Relaxed structures: P42/mnm SnO2(101) on Cmc21 Si2N2O(100)

1 cell of SnO2(101) on 1 of Si2N2O(100), with [010] along [001]; the film is strained by +2.0% and −4.2% in the plane and +0.9% along its normal. The learned potential PET-MAD placed the film on the substrate, for up to three pairs of terminations. DFT then relaxed up to 6 Å on each side of the interface, with the rest of the substrate held and the rest of the film rigid, and the same atoms of each slab alone.

The interface (20 N, 38 O, 20 Si and 14 Sn atoms), relaxed in r2SCAN+rVV10:
92
Lattice="4.8488 0 0 0 5.4893 0 0 0 53.76" pbc="T T F"
O 0.34 1.614 6.64
Si 0.057 1.877 8.109
N 3.216 2.065 8.681
N 0.759 3.452 8.705
Si 2.4 3.494 8.668
N 3.203 4.841 9.199
N 0.746 0.736 9.297
Si 2.412 0.851 9.599
Si 0.031 4.72 9.608
O 2.706 1.145 11.172
O 0.224 4.321 11.173
Si 2.423 0.83 12.742
Si 4.848 4.659 12.742
N 0.749 0.682 13.104
N 3.174 4.807 13.104
N 3.174 2.062 13.681
N 0.749 3.427 13.681
Si 4.848 1.915 14.043
Si 2.423 3.575 14.043
O 0.255 1.574 15.611
O 2.679 3.915 15.611
Si 4.848 1.915 17.179
Si 2.423 3.575 17.179
N 3.174 2.062 17.541
N 0.749 3.427 17.541
N 0.749 0.682 18.118
N 3.174 4.807 18.118
Si 2.423 0.83 18.48
Si 4.848 4.659 18.48
O 2.679 1.171 20.048
O 0.255 4.319 20.048
Si 2.423 0.83 21.616
Si 4.848 4.659 21.616
N 0.749 0.682 21.978
N 3.174 4.807 21.978
N 3.174 2.062 22.555
N 0.749 3.427 22.555
Si 4.848 1.915 22.917
Si 2.423 3.575 22.917
O 0.329 1.591 24.461
O 2.634 3.88 24.507
Si 0.033 1.78 26.044
Si 2.438 3.419 26.06
N 3.196 1.885 26.301
N 0.792 3.245 26.56
N 0.788 0.463 26.826
N 3.204 4.602 27.053
Si 2.44 0.668 27.25
Si 0.034 4.539 27.425
O 2.554 1.077 28.785
O 0.199 4.566 29.106
O 0.053 1.945 29.408
Sn 1.269 0.604 30.2
Sn 3.785 3.198 30.313
O 2.738 4.827 30.997
O 2.327 2.12 31.19
O 0.332 0.722 32.06
O 4.732 3.518 32.081
Sn 1.304 2.32 32.929
Sn 3.701 5.081 32.892
O 2.253 3.939 33.745
O 2.773 1.183 33.757
O 0.35 2.478 34.745
O 4.669 5.221 34.746
Sn 3.723 1.329 35.582
Sn 1.298 4.073 35.582
O 2.244 0.183 36.416
O 2.775 2.927 36.417
O 4.669 1.448 37.427
O 0.35 4.194 37.426
Sn 1.298 0.3 38.263
Sn 3.723 3.045 38.263
O 2.244 1.9 39.097
O 2.775 4.643 39.099
O 0.35 0.421 40.108
O 4.669 3.164 40.108
Sn 1.298 2.016 40.944
Sn 3.723 4.761 40.944
O 2.775 0.87 41.779
O 2.244 3.616 41.779
O 0.375 2.133 42.795
O 4.645 4.877 42.796
Sn 3.75 1.016 43.625
Sn 1.271 3.761 43.624
O 2.82 2.673 44.355
O 2.2 5.418 44.353
O 4.62 1.167 45.549
O 0.4 3.914 45.547
Sn 1.466 0.099 46.245
Sn 3.557 2.844 46.246
O 2.136 1.723 47.11
O 2.883 4.465 47.114

The strained slab of P42/mnm SnO2(101) alone (28 O and 14 Sn atoms), relaxed in r2SCAN+rVV10:
42
Lattice="4.8488 0 0 0 5.4893 0 0 0 30.72" pbc="T T F"
O 4.582 1.648 6.518
O 0.467 4.393 6.517
Sn 1.147 0.522 7.381
Sn 3.902 3.267 7.38
O 2.211 2.194 8.078
O 2.838 4.939 8.078
O 0.407 0.688 9.264
O 4.643 3.432 9.264
Sn 1.339 2.345 10.002
Sn 3.711 5.089 10.001
O 2.813 1.23 10.826
O 2.237 3.975 10.826
O 0.365 2.492 11.844
O 4.683 5.235 11.844
Sn 3.737 1.343 12.68
Sn 1.312 4.087 12.68
O 2.258 0.197 13.515
O 2.789 2.941 13.516
O 4.683 1.462 14.525
O 0.365 4.208 14.525
Sn 1.312 0.314 15.361
Sn 3.737 3.059 15.361
O 2.258 1.913 16.196
O 2.789 4.657 16.197
O 0.365 0.435 17.206
O 4.683 3.178 17.206
Sn 1.312 2.03 18.042
Sn 3.737 4.775 18.042
O 2.789 0.884 18.878
O 2.258 3.63 18.877
O 0.39 2.147 19.894
O 4.659 4.891 19.894
Sn 3.764 1.03 20.723
Sn 1.285 3.775 20.723
O 2.835 2.687 21.453
O 2.215 5.431 21.452
O 4.635 1.181 22.647
O 0.414 3.928 22.646
Sn 1.48 0.113 23.343
Sn 3.572 2.858 23.344
O 2.15 1.737 24.208
O 2.897 4.479 24.212
